Relaxed structures from a DFT study of the B20 CoSi(001) / 15.6 O atoms per nm² / B20 CoSi(001) junction

They can include metastable forms and reference structures, such as a clean host or a free molecule. Learned potentials proposed many of the starting structures, and made any amorphous part.

The stack (Co89O12Si89), relaxed in r2SCAN under constraints:
190
Lattice="8.7648 0 0 0 8.7648 0 0 0 40" pbc="T T F"
Si 0.047 0.868 6.547
Si 4.429 0.868 6.547
Co 0.915 3.106 6.5
Co 5.297 3.106 6.5
Si 0.047 5.25 6.547
Si 4.429 5.25 6.547
Co 0.915 7.488 6.5
Co 5.297 7.488 6.5
Co 2.191 0.915 7.415
Co 6.574 0.915 7.415
Si 3.059 3.059 7.368
Si 7.441 3.059 7.368
Co 2.191 5.297 7.415
Co 6.574 5.297 7.415
Si 3.059 7.441 7.368
Si 7.441 7.441 7.368
Co 0 0 8.691
Co 4.382 0 8.691
Si 0.868 2.238 8.738
Si 5.25 2.238 8.738
Co 0 4.382 8.691
Co 4.382 4.382 8.691
Si 0.868 6.621 8.738
Si 5.25 6.621 8.738
Si 2.238 0.047 9.559
Si 6.621 0.047 9.559
Co 3.106 2.191 9.606
Co 7.488 2.191 9.606
Si 2.238 4.429 9.559
Si 6.621 4.429 9.559
Co 3.106 6.574 9.606
Co 7.488 6.574 9.606
Si 0.043 0.858 10.939
Si 4.432 0.862 10.936
Co 0.913 3.101 10.883
Co 5.299 3.099 10.886
Si 4.431 5.246 10.931
Si 0.047 5.253 10.931
Co 0.91 7.484 10.889
Co 5.298 7.484 10.891
Si 3.055 3.055 11.745
Si 7.437 3.057 11.747
Si 3.052 7.44 11.748
Co 2.192 0.902 11.791
Co 6.571 0.906 11.806
Co 2.184 5.301 11.786
Co 6.572 5.304 11.799
Si 7.437 7.437 11.766
Si 0.864 2.231 13.097
Si 5.246 2.226 13.132
Co 4.371 4.374 13.061
Co 8.733 4.396 13.055
Si 5.243 6.61 13.134
Co 4.365 8.757 13.079
Co 8.746 8.754 13.087
Si 0.854 6.616 13.162
Co 7.501 2.199 13.95
Si 2.252 4.444 13.928
Co 3.089 6.583 13.945
Si 2.224 0.064 13.97
Si 6.636 0.053 13.997
Co 3.111 2.185 13.97
Si 6.613 4.455 13.963
Co 7.491 6.569 14.036
Co 0.909 3.143 15.137
Co 5.288 3.125 15.23
Co 5.27 7.474 15.227
Co 0.896 7.544 15.291
Si 4.406 0.809 15.37
Si 0.052 0.947 15.413
Si 4.401 5.273 15.405
Si 0.03 5.253 15.455
Co 6.61 1.001 16.141
Si 7.44 3.109 16.102
Si 3.061 3.167 16.124
Co 2.201 5.312 16.109
Si 3.037 7.47 16.113
Co 2.199 0.966 16.152
Co 6.583 5.358 16.174
Si 7.41 7.523 16.26
Co 4.491 1.857 17.252
Co 8.741 0.151 17.533
Co 0.298 6.325 17.6
O 8.146 3.243 17.715
O 6.026 4.99 18.186
Si 7.707 4.817 18.288
Si 1.939 4.863 18.282
O 4.971 0.315 18.396
Si 0.559 2.108 18.424
Si 6.604 0.861 18.497
O 1.616 3.313 18.924
O 3.442 5.008 18.94
O 2.81 7.872 19.006
Si 1.161 7.77 19.124
O 6.212 2.274 19.309
Si 4.937 5.268 19.385
Si 4.264 8.204 19.57
O 5.08 6.817 19.801
O 6.968 8.644 19.841
O 7.761 4.276 19.869
Co 0.055 0.789 20.13
Co 0.245 5.716 20.259
Si 6.677 3.182 20.61
O 5.326 4.282 20.644
Si 7.74 7.443 20.65
O 4.331 0.362 20.88
Co 1.494 3.545 21.22
Si 2.18 5.617 21.419
Si 1.645 1.297 21.502
Co 1.135 7.732 21.496
Co 4.17 4.512 22.357
Si 4.186 0.111 22.524
Co 7.554 2.419 22.477
Si 8.422 0.322 22.595
Si 8.59 4.519 22.567
Co 3.287 2.341 22.69
Co 7.694 6.705 22.659
Co 3.265 6.82 22.839
Si 5.468 2.525 23.245
Si 5.49 6.738 23.19
Co 1.063 2.508 23.426
Co 2.064 0.192 23.504
Co 6.32 0.163 23.508
Si 1.103 6.86 23.545
Co 6.432 4.603 23.572
Co 1.979 4.677 23.55
Co 4.191 1.144 24.727
Si 7.764 3.235 24.734
Si 3.291 3.294 24.738
Co 4.19 5.501 24.744
Co 8.471 1.077 24.787
Co 8.578 5.504 24.789
Si 7.651 7.646 24.817
Si 3.317 7.685 24.908
Si 1.895 1.181 25.533
Si 6.3 1.096 25.604
Si 6.308 5.48 25.629
Co 5.425 3.338 25.659
Si 1.956 5.488 25.662
Co 1.057 7.739 25.72
Co 5.429 7.717 25.717
Co 1.056 3.377 25.752
Co 3.25 2.42 26.939
Si 4.12 0.297 27.006
Si 8.482 0.284 27.003
Co 7.625 2.425 26.954
Si 4.123 4.652 26.994
Si 8.481 4.658 27.02
Co 3.254 6.801 26.992
Co 7.626 6.795 26.973
Si 1.114 2.465 27.835
Si 5.487 2.471 27.812
Si 1.105 6.862 27.843
Si 5.493 6.855 27.84
Co 1.98 0.25 27.866
Co 6.355 0.24 27.881
Co 1.987 4.614 27.884
Co 6.348 4.612 27.875
Co 4.164 1.145 29.156
Co 8.546 1.145 29.156
Si 3.296 3.289 29.204
Si 7.678 3.289 29.204
Co 4.164 5.528 29.156
Co 8.546 5.528 29.156
Si 3.296 7.672 29.204
Si 7.678 7.672 29.204
Si 1.925 1.098 30.024
Si 6.308 1.098 30.024
Si 1.925 5.481 30.024
Si 6.308 5.481 30.024
Co 1.058 3.337 30.071
Co 5.44 3.337 30.071
Co 1.058 7.719 30.071
Co 5.44 7.719 30.071
Co 3.249 2.422 31.348
Co 7.631 2.422 31.348
Co 3.249 6.804 31.348
Co 7.631 6.804 31.348
Si 4.116 0.278 31.395
Si 8.499 0.278 31.395
Si 4.116 4.66 31.395
Si 8.499 4.66 31.395
Si 1.105 2.469 32.215
Si 5.487 2.469 32.215
Si 1.105 6.851 32.215
Si 5.487 6.851 32.215
Co 1.972 0.231 32.262
Co 6.355 0.231 32.262
Co 1.972 4.613 32.262
Co 6.355 4.613 32.262

The stack (Co88O12Si88), relaxed in r2SCAN under constraints:
188
Lattice="8.7648 0 0 0 8.7648 0 0 0 40" pbc="T T F"
Si 0.047 0.868 6.547
Si 4.429 0.868 6.547
Co 0.915 3.106 6.5
Co 5.297 3.106 6.5
Si 0.047 5.25 6.547
Si 4.429 5.25 6.547
Co 0.915 7.488 6.5
Co 5.297 7.488 6.5
Co 2.191 0.915 7.415
Co 6.574 0.915 7.415
Si 3.059 3.059 7.368
Si 7.441 3.059 7.368
Co 2.191 5.297 7.415
Co 6.574 5.297 7.415
Si 3.059 7.441 7.368
Si 7.441 7.441 7.368
Co 0 0 8.691
Co 4.382 0 8.691
Si 0.868 2.238 8.738
Si 5.25 2.238 8.738
Co 0 4.382 8.691
Co 4.382 4.382 8.691
Si 0.868 6.621 8.738
Si 5.25 6.621 8.738
Si 2.238 0.047 9.559
Si 6.621 0.047 9.559
Co 3.106 2.191 9.606
Co 7.488 2.191 9.606
Si 2.238 4.429 9.559
Si 6.621 4.429 9.559
Co 3.106 6.574 9.606
Co 7.488 6.574 9.606
Si 0.047 0.862 10.94
Si 4.429 0.861 10.94
Co 0.909 3.103 10.888
Co 5.297 3.098 10.883
Si 4.433 5.247 10.927
Si 0.045 5.252 10.934
Co 0.91 7.486 10.89
Co 5.303 7.486 10.889
Si 3.054 3.05 11.74
Si 7.432 3.064 11.75
Si 3.056 7.441 11.742
Co 2.19 0.896 11.807
Co 6.575 0.915 11.795
Co 2.182 5.295 11.782
Co 6.577 5.303 11.786
Si 7.447 7.444 11.763
Co 8.763 0.002 13.094
Si 0.853 2.226 13.112
Si 5.24 2.235 13.129
Co 4.365 4.382 13.05
Co 8.728 4.395 13.072
Si 5.26 6.611 13.127
Co 4.372 8.752 13.08
Si 0.868 6.626 13.168
Co 3.098 2.184 13.949
Si 2.231 4.43 13.911
Co 3.074 6.543 13.896
Si 6.657 0.094 13.967
Co 7.464 2.227 13.973
Si 6.588 4.479 13.963
Co 7.53 6.576 14.011
Si 2.275 8.762 14.011
Co 0.873 3.138 15.176
Co 5.239 3.16 15.217
Co 5.448 7.516 15.182
Co 0.862 7.554 15.349
Si 4.423 0.873 15.421
Si 0.01 0.974 15.374
Si 8.763 5.208 15.431
Si 4.403 5.364 15.423
Co 3.318 7.644 15.944
Si 3.061 3.178 16.029
Co 2.156 1.068 16.125
Co 2.183 5.316 16.109
Co 6.587 0.979 16.172
Si 7.356 3.166 16.161
Co 6.593 5.386 16.162
Si 7.441 7.553 16.262
Co 0.088 6.164 17.546
Si 1.872 7.555 17.524
Co 0.142 0.271 17.576
O 7.521 3.196 17.961
Si 1.905 1.647 18.225
Si 1.9 4.739 18.238
O 5.833 1.17 18.297
O 5.826 5.198 18.434
Si 7.469 4.849 18.54
O 4.61 7.599 18.52
Si 7.461 1.552 18.562
O 1.682 3.193 18.791
Si 4.652 0.366 19.113
O 3.242 1.143 19.077
O 3.276 5.325 19.133
Si 4.708 6.115 19.202
Si 8.573 7.628 19.225
Co 1.612 6.499 19.673
O 7.479 1.898 20.181
O 7.659 4.495 20.166
O 7.379 7.663 20.383
O 5.107 0.231 20.653
O 5.171 6.37 20.731
Si 7.283 3.189 21.138
Si 5.934 7.735 21.319
Co 0.102 4.735 21.848
Si 1.97 6.019 21.843
Co 0.069 7.334 21.76
Co 2.387 3.648 23.133
Si 3.259 1.384 23.212
Co 6.845 3.525 23.163
Si 7.64 5.896 23.176
Co 2.295 7.989 23.162
Si 7.595 1.389 23.274
Co 6.778 7.997 23.299
Co 3.511 5.836 23.374
Si 4.617 3.762 23.68
Si 0.271 3.659 23.875
Co 4.534 8.04 23.912
Si 0.212 8.152 23.916
Co 1.067 5.858 24.026
Co 1.093 1.49 24.055
Co 5.441 1.553 24.082
Co 5.646 5.837 24.103
Si 2.475 4.574 25.249
Si 2.467 0.15 25.298
Co 3.303 2.433 25.309
Co 7.691 2.409 25.34
Si 6.734 0.176 25.392
Si 6.848 4.529 25.373
Co 3.203 6.78 25.435
Co 7.714 6.807 25.355
Si 5.413 6.806 26.109
Co 0.169 0.238 26.228
Co 4.542 0.252 26.246
Si 1.075 2.373 26.164
Si 5.423 2.416 26.162
Co 0.195 4.604 26.225
Co 4.563 4.631 26.213
Si 1.051 6.746 26.19
Si 3.236 1.571 27.542
Co 2.383 3.709 27.486
Co 6.763 3.696 27.52
Co 2.376 8.104 27.506
Co 6.756 8.072 27.518
Si 7.624 1.552 27.554
Si 3.238 5.93 27.558
Si 7.626 5.929 27.551
Co 1.104 1.509 28.411
Co 5.482 1.512 28.408
Si 0.246 3.747 28.365
Si 4.614 3.758 28.359
Co 1.099 5.891 28.423
Co 5.487 5.899 28.409
Si 0.237 8.131 28.367
Si 4.615 8.13 28.372
Si 2.428 0.186 29.742
Si 6.811 0.186 29.742
Co 3.296 2.424 29.694
Co 7.678 2.424 29.694
Si 2.428 4.568 29.742
Si 6.811 4.568 29.742
Co 3.296 6.806 29.694
Co 7.678 6.806 29.694
Co 0.19 0.233 30.609
Co 4.573 0.233 30.609
Si 1.058 2.377 30.562
Si 5.44 2.377 30.562
Co 0.19 4.615 30.609
Co 4.573 4.615 30.609
Si 1.058 6.759 30.562
Si 5.44 6.759 30.562
Si 3.249 1.557 31.933
Si 7.631 1.557 31.933
Co 2.381 3.701 31.886
Co 6.764 3.701 31.886
Si 3.249 5.939 31.933
Si 7.631 5.939 31.933
Co 2.381 8.083 31.886
Co 6.764 8.083 31.886
Co 1.105 1.509 32.8
Co 5.487 1.509 32.8
Si 0.237 3.748 32.753
Si 4.62 3.748 32.753
Co 1.105 5.892 32.8
Co 5.487 5.892 32.8
Si 0.237 8.13 32.753
Si 4.62 8.13 32.753

The stack (Co85O12Si85, net moment 22.4 μB), relaxed in r2SCAN under constraints:
182
Lattice="8.7648 0 0 0 8.7648 0 0 0 40" pbc="T T F"
Si 0.047 0.868 6.547
Si 4.429 0.868 6.547
Co 0.915 3.106 6.5
Co 5.297 3.106 6.5
Si 0.047 5.25 6.547
Si 4.429 5.25 6.547
Co 0.915 7.488 6.5
Co 5.297 7.488 6.5
Co 2.191 0.915 7.415
Co 6.574 0.915 7.415
Si 3.059 3.059 7.368
Si 7.441 3.059 7.368
Co 2.191 5.297 7.415
Co 6.574 5.297 7.415
Si 3.059 7.441 7.368
Si 7.441 7.441 7.368
Co 0 0 8.691
Co 4.382 0 8.691
Si 0.868 2.238 8.738
Si 5.25 2.238 8.738
Co 0 4.382 8.691
Co 4.382 4.382 8.691
Si 0.868 6.621 8.738
Si 5.25 6.621 8.738
Si 2.238 0.047 9.559
Si 6.621 0.047 9.559
Co 3.106 2.191 9.606
Co 7.488 2.191 9.606
Si 2.238 4.429 9.559
Si 6.621 4.429 9.559
Co 3.106 6.574 9.606
Co 7.488 6.574 9.606
Si 0.048 0.866 10.948
Si 4.427 0.87 10.949
Co 0.92 3.122 10.901
Co 5.3 3.114 10.89
Si 0.054 5.257 10.946
Si 4.428 5.252 10.941
Co 0.918 7.484 10.892
Co 5.299 7.486 10.89
Co 2.185 0.926 11.806
Co 6.572 0.9 11.796
Si 3.046 3.054 11.782
Si 7.429 3.05 11.764
Co 2.185 5.284 11.847
Co 6.58 5.305 11.816
Si 3.052 7.45 11.763
Si 7.442 7.442 11.763
Co 4.36 0.002 13.091
Si 5.257 2.235 13.131
Co 4.361 4.376 13.062
Co 8.754 4.359 13.074
Si 5.239 6.611 13.127
Co 8.747 8.752 13.08
Si 0.85 2.204 13.178
Si 0.88 6.611 13.158
Si 2.198 0.097 13.974
Si 6.656 0.072 13.983
Co 3.128 2.217 14.016
Co 7.464 2.202 13.962
Si 6.622 4.44 13.974
Co 7.522 6.534 13.991
Co 3.114 6.586 13.97
Si 2.321 4.443 14.118
Co 5.289 3.166 15.222
Co 5.275 7.481 15.191
Co 0.897 3.1 15.265
Co 0.88 7.539 15.264
Si 4.425 0.899 15.45
Si 0.049 5.211 15.489
Si 4.426 5.329 15.645
Co 8.754 0.941 15.759
Co 2.291 1.016 16.119
Si 7.405 3.056 16.104
Si 3.102 7.57 16.099
Si 7.369 7.569 16.102
Co 6.483 0.913 16.178
Co 3.186 3.292 16.231
Co 6.659 5.316 16.227
Co 2.199 5.57 16.178
Co 0.133 6.486 17.385
Si 0.623 1.122 17.96
Si 5.67 0.463 18.249
O 2.293 1.3 18.172
Si 2.214 5.1 18.335
O 3.181 3.725 18.423
Si 6.634 5.448 18.447
O 4.587 7.976 18.553
O 4.872 1.814 18.761
O 8.662 2.355 18.75
O 7.645 6.694 18.924
O 0.482 8.538 18.878
Si 3.356 2.223 18.979
O 0.786 4.711 19.086
O 6.767 0.294 19.46
O 5.337 5.684 19.486
O 2.85 6.101 19.522
Si 8.445 3.654 19.735
Si 4.242 6.987 19.848
Si 8.004 8.045 19.856
O 2.992 2.16 20.554
Co 6.398 4.437 20.561
Co 2.887 5.599 21.681
Si 3.123 1.067 21.865
Co 8.28 3.358 21.928
Co 4.012 7.816 21.914
Si 7.5 1.167 22
Co 3.935 3.488 21.988
Si 7.507 5.659 21.952
Co 8.298 7.827 22.002
Si 1.771 7.711 22.391
Si 6.13 3.258 22.55
Si 6.118 7.729 22.538
Si 1.641 3.357 22.628
Co 5.246 5.518 22.807
Co 0.924 1.17 22.861
Co 5.244 1.165 22.871
Co 0.823 5.601 22.877
Co 2.986 4.587 24.042
Si 3.812 6.813 23.97
Co 2.997 0.191 24.117
Co 7.386 0.212 24.147
Si 3.866 2.441 24.097
Si 8.282 2.461 24.121
Co 7.38 4.587 24.102
Si 8.269 6.861 24.154
Si 0.881 0.241 24.942
Si 5.251 0.242 24.94
Si 5.248 4.628 24.909
Si 0.862 4.651 24.947
Co 1.768 2.398 25.027
Co 6.154 2.395 25.008
Co 1.779 6.768 25.029
Co 6.142 6.754 25.02
Co 3.939 7.679 26.237
Si 3.068 1.065 26.336
Si 7.44 1.08 26.341
Co 3.921 3.328 26.256
Co 8.314 3.317 26.272
Si 3.065 5.452 26.32
Si 7.447 5.455 26.339
Co 8.305 7.709 26.294
Si 6.06 3.27 27.145
Co 0.816 1.135 27.202
Co 5.198 1.124 27.2
Si 1.688 3.275 27.156
Co 0.821 5.506 27.205
Co 5.191 5.518 27.19
Si 1.69 7.65 27.154
Si 6.064 7.655 27.15
Co 3.009 0.207 28.49
Co 7.391 0.207 28.49
Si 3.877 2.446 28.537
Si 8.259 2.446 28.537
Co 3.009 4.59 28.49
Co 7.391 4.59 28.49
Si 3.877 6.828 28.537
Si 8.259 6.828 28.537
Si 0.865 0.254 29.357
Si 5.247 0.254 29.357
Co 1.732 2.399 29.404
Co 6.115 2.399 29.404
Si 0.865 4.637 29.357
Si 5.247 4.637 29.357
Co 1.732 6.781 29.404
Co 6.115 6.781 29.404
Si 3.056 1.075 30.728
Si 7.439 1.075 30.728
Co 3.924 3.313 30.681
Co 8.306 3.313 30.681
Si 3.056 5.457 30.728
Si 7.439 5.457 30.728
Co 3.924 7.696 30.681
Co 8.306 7.696 30.681
Si 1.685 3.266 31.549
Si 6.068 3.266 31.549
Si 1.685 7.648 31.549
Si 6.068 7.648 31.549
Co 0.818 1.122 31.596
Co 5.2 1.122 31.596
Co 0.818 5.504 31.596
Co 5.2 5.504 31.596

The stack (Co85O12Si85, net moment 20.7 μB), relaxed in r2SCAN under constraints:
182
Lattice="8.7648 0 0 0 8.7648 0 0 0 40" pbc="T T F"
Si 0.047 0.868 6.547
Si 4.429 0.868 6.547
Co 0.915 3.106 6.5
Co 5.297 3.106 6.5
Si 0.047 5.25 6.547
Si 4.429 5.25 6.547
Co 0.915 7.488 6.5
Co 5.297 7.488 6.5
Co 2.191 0.915 7.415
Co 6.574 0.915 7.415
Si 3.059 3.059 7.368
Si 7.441 3.059 7.368
Co 2.191 5.297 7.415
Co 6.574 5.297 7.415
Si 3.059 7.441 7.368
Si 7.441 7.441 7.368
Co 0 0 8.691
Co 4.382 0 8.691
Si 0.868 2.238 8.738
Si 5.25 2.238 8.738
Co 0 4.382 8.691
Co 4.382 4.382 8.691
Si 0.868 6.621 8.738
Si 5.25 6.621 8.738
Si 2.238 0.047 9.559
Si 6.621 0.047 9.559
Co 3.106 2.191 9.606
Co 7.488 2.191 9.606
Si 2.238 4.429 9.559
Si 6.621 4.429 9.559
Co 3.106 6.574 9.606
Co 7.488 6.574 9.606
Si 0.051 0.874 10.944
Co 0.919 3.121 10.903
Co 5.299 3.108 10.891
Si 4.428 5.248 10.943
Si 0.053 5.256 10.945
Co 0.917 7.488 10.887
Co 5.295 7.487 10.889
Si 4.427 0.868 10.951
Co 2.188 0.927 11.806
Co 6.574 0.906 11.807
Si 3.047 3.053 11.78
Si 7.431 3.05 11.77
Co 2.187 5.286 11.844
Co 6.578 5.301 11.816
Si 3.054 7.447 11.761
Si 7.438 7.445 11.753
Si 5.257 2.227 13.134
Co 4.362 4.368 13.07
Co 8.753 4.367 13.081
Si 0.884 6.638 13.132
Si 5.232 6.607 13.126
Co 4.357 8.758 13.093
Co 8.742 8.761 13.067
Si 0.853 2.208 13.187
Si 2.198 0.076 13.966
Si 6.654 0.059 13.992
Co 3.119 2.205 14.021
Co 7.48 2.188 13.983
Si 6.633 4.442 13.986
Co 3.111 6.572 13.983
Co 7.508 6.566 13.96
Si 2.308 4.431 14.086
Co 5.293 3.157 15.213
Co 5.267 7.46 15.209
Co 0.881 3.144 15.289
Si 0.067 5.343 15.346
Co 0.867 7.545 15.259
Si 4.433 0.87 15.441
Si 4.422 5.3 15.613
Co 8.759 0.895 15.861
Co 2.295 0.999 16.109
Si 7.342 2.983 16.139
Si 3.067 7.528 16.121
Si 7.395 7.536 16.139
Co 6.488 0.882 16.183
Co 3.174 3.266 16.234
Co 6.672 5.371 16.223
Co 2.157 5.508 16.206
Co 0.013 4.318 17.376
Si 0.768 1.209 18.012
O 2.443 1.461 18.129
Si 5.806 0.548 18.302
Si 2.372 5.192 18.391
Si 6.87 5.627 18.438
O 3.356 3.844 18.529
O 4.735 8.071 18.632
O 0.064 2.58 18.659
O 5.02 1.914 18.793
O 7.822 6.891 18.836
Si 3.506 2.321 19.015
O 0.686 0.036 19.118
O 0.949 4.804 19.2
O 6.931 0.434 19.498
O 5.547 5.772 19.486
O 3.014 6.207 19.54
Si 8.581 3.742 19.863
Si 4.42 7.046 19.893
Si 8.153 8.136 19.867
O 3.108 2.177 20.577
Co 6.541 4.511 20.595
Co 3.036 5.647 21.742
Si 3.245 1.102 21.899
Si 7.613 1.204 22.044
Co 8.407 3.388 21.994
Co 4.045 3.525 22.031
Si 7.638 5.716 21.981
Co 4.149 7.857 21.966
Co 8.417 7.87 22.04
Si 1.898 7.759 22.425
Si 6.244 3.304 22.57
Si 6.248 7.776 22.588
Si 1.771 3.396 22.683
Co 5.366 5.568 22.844
Co 1.044 1.202 22.894
Co 5.364 1.21 22.915
Co 0.949 5.644 22.917
Si 3.935 6.854 24.021
Si 3.983 2.481 24.147
Co 3.116 4.647 24.081
Co 7.499 4.624 24.13
Co 3.131 0.23 24.156
Co 7.513 0.252 24.202
Si 8.41 2.496 24.173
Si 8.391 6.899 24.19
Si 5.369 4.666 24.946
Si 1.016 0.293 24.987
Si 5.37 0.283 24.986
Si 0.987 4.677 24.977
Co 1.884 2.443 25.061
Co 6.284 2.433 25.057
Co 1.891 6.795 25.089
Co 6.266 6.798 25.059
Co 4.063 3.359 26.313
Co 8.431 3.376 26.328
Co 4.065 7.716 26.29
Co 8.451 7.741 26.328
Si 3.198 1.112 26.374
Si 7.573 1.121 26.392
Si 3.208 5.483 26.356
Si 7.563 5.494 26.368
Co 0.948 1.167 27.25
Co 5.331 1.16 27.245
Si 1.827 3.306 27.193
Si 6.188 3.312 27.19
Co 0.926 5.546 27.24
Co 5.328 5.558 27.233
Si 1.828 7.693 27.203
Si 6.194 7.696 27.194
Co 3.147 0.249 28.533
Co 7.529 0.249 28.533
Co 3.147 4.631 28.533
Co 7.529 4.631 28.533
Si 4.014 2.487 28.58
Si 8.397 2.487 28.58
Si 4.014 6.869 28.58
Si 8.397 6.869 28.58
Si 1.003 0.296 29.4
Si 5.385 0.296 29.4
Co 1.87 2.44 29.448
Co 6.253 2.44 29.448
Si 1.003 4.678 29.4
Si 5.385 4.678 29.4
Co 1.87 6.822 29.448
Co 6.253 6.822 29.448
Co 4.061 3.355 30.724
Co 8.444 3.355 30.724
Co 4.061 7.737 30.724
Co 8.444 7.737 30.724
Si 3.194 1.116 30.771
Si 7.576 1.116 30.771
Si 3.194 5.499 30.771
Si 7.576 5.499 30.771
Co 0.956 1.163 31.639
Co 5.338 1.163 31.639
Si 1.823 3.307 31.592
Si 6.205 3.307 31.592
Co 0.956 5.546 31.639
Co 5.338 5.546 31.639
Si 1.823 7.69 31.592
Si 6.205 7.69 31.592

One of the parted halves (Co44O12Si46), relaxed in r2SCAN with the first 32 atoms held:
102
Lattice="8.7648 0 0 0 8.7648 0 0 0 40" pbc="T T F"
Si 0.047 0.868 6.547
Si 4.429 0.868 6.547
Co 0.915 3.106 6.5
Co 5.297 3.106 6.5
Si 0.047 5.25 6.547
Si 4.429 5.25 6.547
Co 0.915 7.488 6.5
Co 5.297 7.488 6.5
Co 2.191 0.915 7.415
Co 6.574 0.915 7.415
Si 3.059 3.059 7.368
Si 7.441 3.059 7.368
Co 2.191 5.297 7.415
Co 6.574 5.297 7.415
Si 3.059 7.441 7.368
Si 7.441 7.441 7.368
Co 0 0 8.691
Co 4.382 0 8.691
Si 0.868 2.238 8.738
Si 5.25 2.238 8.738
Co 0 4.382 8.691
Co 4.382 4.382 8.691
Si 0.868 6.621 8.738
Si 5.25 6.621 8.738
Si 2.238 0.047 9.559
Si 6.621 0.047 9.559
Co 3.106 2.191 9.606
Co 7.488 2.191 9.606
Si 2.238 4.429 9.559
Si 6.621 4.429 9.559
Co 3.106 6.574 9.606
Co 7.488 6.574 9.606
Si 0.051 0.863 10.938
Si 4.422 0.858 10.941
Co 0.919 3.101 10.888
Co 5.289 3.101 10.876
Si 4.42 5.245 10.934
Si 0.06 5.255 10.929
Co 0.921 7.487 10.896
Co 5.286 7.484 10.887
Si 7.437 3.068 11.728
Co 2.189 0.907 11.805
Co 6.574 0.893 11.779
Si 3.045 3.057 11.754
Co 2.199 5.299 11.819
Co 6.559 5.299 11.769
Si 3.057 7.439 11.772
Si 7.426 7.438 11.753
Co 0.008 4.392 13.048
Co 4.341 0.007 13.096
Si 5.239 2.212 13.092
Co 4.367 4.36 13.072
Si 5.23 6.609 13.136
Co 8.732 8.752 13.073
Si 0.853 2.209 13.168
Si 0.874 6.616 13.153
Co 3.089 2.192 13.937
Co 7.474 2.2 13.865
Si 6.641 4.421 13.882
Si 2.168 0.105 14.015
Si 6.645 0.123 14.02
Si 2.278 4.436 14.025
Co 3.114 6.587 14.012
Co 7.471 6.555 13.953
Co 5.4 3.102 15.158
Co 0.903 3.152 15.232
Co 0.887 7.48 15.249
Co 5.269 7.527 15.2
Si 8.76 5.23 15.397
Si 4.417 0.949 15.528
Si 4.389 5.233 15.505
Co 8.67 0.934 15.64
Si 7.509 2.906 16.026
Co 3.253 3.307 16.039
Si 7.443 7.65 15.988
Co 2.271 1.107 16.067
Co 6.559 5.348 16.097
Co 2.098 5.454 16.175
Si 3.054 7.581 16.151
Co 6.373 0.785 16.621
Co 8.59 6.388 17.352
Co 5.886 3.318 17.482
Si 0.525 1.201 17.815
O 2.138 1.415 18.14
Si 3.1 2.778 18.111
Si 6.062 5.668 18.232
Si 1.798 5.102 18.358
Si 3.46 7.175 18.446
Si 7.859 3.657 18.474
Si 7.278 8.445 18.52
Si 5.179 0.815 18.569
O 0.172 4.873 18.667
O 0.128 8.608 18.673
O 4.549 2.319 18.798
O 4.616 6.078 18.783
O 7.139 6.82 18.787
O 8.644 2.332 18.872
O 3.979 8.574 19.051
O 2.502 3.865 19.16
O 6.51 4.318 19.188
O 2.143 6.517 19.15
O 6.395 0.48 19.646

One of the parted halves (Co44O11Si46), relaxed in r2SCAN with the first 32 atoms held:
101
Lattice="8.7648 0 0 0 8.7648 0 0 0 40" pbc="T T F"
Si 0.047 0.868 6.547
Si 4.429 0.868 6.547
Co 0.915 3.106 6.5
Co 5.297 3.106 6.5
Si 0.047 5.25 6.547
Si 4.429 5.25 6.547
Co 0.915 7.488 6.5
Co 5.297 7.488 6.5
Co 2.191 0.915 7.415
Co 6.574 0.915 7.415
Si 3.059 3.059 7.368
Si 7.441 3.059 7.368
Co 2.191 5.297 7.415
Co 6.574 5.297 7.415
Si 3.059 7.441 7.368
Si 7.441 7.441 7.368
Co 0 0 8.691
Co 4.382 0 8.691
Si 0.868 2.238 8.738
Si 5.25 2.238 8.738
Co 0 4.382 8.691
Co 4.382 4.382 8.691
Si 0.868 6.621 8.738
Si 5.25 6.621 8.738
Si 2.238 0.047 9.559
Si 6.621 0.047 9.559
Co 3.106 2.191 9.606
Co 7.488 2.191 9.606
Si 2.238 4.429 9.559
Si 6.621 4.429 9.559
Co 3.106 6.574 9.606
Co 7.488 6.574 9.606
Si 0.05 0.86 10.937
Si 4.422 0.854 10.944
Co 0.92 3.102 10.885
Co 5.289 3.1 10.872
Si 4.42 5.248 10.936
Si 0.061 5.258 10.928
Co 0.926 7.486 10.898
Co 5.285 7.484 10.891
Si 3.048 3.058 11.749
Si 7.431 3.069 11.719
Co 2.191 0.899 11.805
Co 6.575 0.885 11.779
Co 2.196 5.302 11.822
Co 6.558 5.306 11.77
Si 3.058 7.435 11.784
Si 7.425 7.438 11.756
Co 0.004 4.389 13.039
Co 4.34 0.001 13.102
Si 0.856 2.205 13.142
Si 5.241 2.208 13.083
Co 4.363 4.369 13.065
Co 8.741 8.745 13.071
Si 0.879 6.617 13.166
Si 5.228 6.612 13.157
Co 7.479 2.19 13.839
Co 3.103 2.183 13.92
Si 6.641 4.431 13.879
Si 2.171 0.107 14.04
Si 2.279 4.42 14.023
Co 3.105 6.594 14.048
Co 7.477 6.569 13.966
Si 6.672 0.11 14.053
Co 5.385 3.127 15.134
Co 0.864 3.116 15.196
Co 5.267 7.547 15.22
Si 0.003 5.208 15.337
Co 0.89 7.477 15.274
Si 4.414 0.951 15.55
Si 4.386 5.253 15.544
Co 8.661 0.905 15.66
Si 7.435 2.804 15.99
Co 3.249 3.326 15.986
Co 2.266 1.137 16.072
Co 6.555 5.374 16.112
Si 7.445 7.587 16.064
Co 2.095 5.448 16.153
Si 3.041 7.581 16.237
Co 6.374 0.79 16.664
Co 8.712 6.051 17.388
Co 5.859 3.405 17.469
Si 0.559 1.466 17.791
O 2.174 1.612 18.143
Si 3.064 3.018 18.101
Si 7.991 4.139 18.072
Si 6.226 5.907 18.26
Si 1.769 5.458 18.422
Si 3.578 7.392 18.534
Si 5.206 1.042 18.609
O 8.75 2.814 18.577
Si 7.334 8.642 18.634
O 0.128 0.25 18.797
O 4.537 2.558 18.782
O 4.778 6.324 18.809
O 7.306 7.01 18.911
O 6.638 4.452 19.045
O 4.014 0.052 19.126
O 2.419 4.121 19.123
O 2.308 6.735 19.31
O 6.412 0.719 19.699
